Relaxed point defects in La6Pd16Al7 (Fm-3m)

Each is one defect in a periodic cell, named by the atoms that it adds and removes. Nearby atoms may have rearranged, and its site needn't be the most stable one. Unless it was free, the lattice is the bulk crystal's, which may come from another functional.

One interstitial H atom (Al14HLa12Pd32, net moment 0.8 μB), relaxed in r2SCAN with the lattice free:
59
Lattice="-6.4549 0 6.4549 6.4549 0 6.4549 0 12.9101 0" pbc="T T T"
La 0.002 0.001 2.745
Al 0.002 3.229 3.219
Al 0.002 9.683 3.219
La 0.002 6.456 3.691
Pd -2.171 4.285 4.274
Pd 2.176 4.285 4.274
Pd -2.171 8.627 4.274
Pd 2.176 8.627 4.274
Pd -1.549 1.553 4.897
Pd 1.554 1.553 4.897
Pd -1.549 11.359 4.897
Pd 1.554 11.359 4.897
La -3.7 0.001 6.448
Al 0.002 0.001 6.448
La 3.705 0.001 6.448
Al -3.226 3.229 6.448
Al 3.231 3.229 6.448
La 0.002 3.689 6.448
La -2.754 6.456 6.448
La 2.759 6.456 6.448
La 0.002 9.223 6.448
Al -3.226 9.683 6.448
Al 3.231 9.683 6.448
Pd -1.549 1.553 7.999
Pd 1.554 1.553 7.999
Pd -4.905 4.898 7.996
Pd 4.91 4.898 7.996
Pd -4.905 8.014 7.996
Pd 4.91 8.014 7.996
Pd -1.549 11.359 7.999
Pd 1.554 11.359 7.999
Pd -4.278 2.172 8.623
Pd 4.283 2.172 8.623
Pd -2.171 4.285 8.622
Pd 2.176 4.285 8.622
Pd -2.171 8.627 8.622
Pd 2.176 8.627 8.622
Pd -4.278 10.74 8.623
Pd 4.283 10.74 8.623
La 0.002 6.456 9.205
Al -3.225 0.001 9.675
Al 3.23 0.001 9.675
Al 0.002 3.229 9.677
Al -3.225 6.456 9.675
Al 3.23 6.456 9.675
Al 0.002 9.683 9.677
La 0.002 0.001 10.151
Pd -2.172 2.172 10.728
Pd 2.177 2.172 10.728
Pd -2.172 10.74 10.728
Pd 2.177 10.74 10.728
Pd -1.545 4.898 11.355
Pd 1.55 4.898 11.355
Pd -1.545 8.014 11.355
Pd 1.55 8.014 11.355
H 0.002 0.001 12.903
La 0.002 2.749 12.903
Al 0.002 6.456 12.903
La 0.002 10.163 12.903
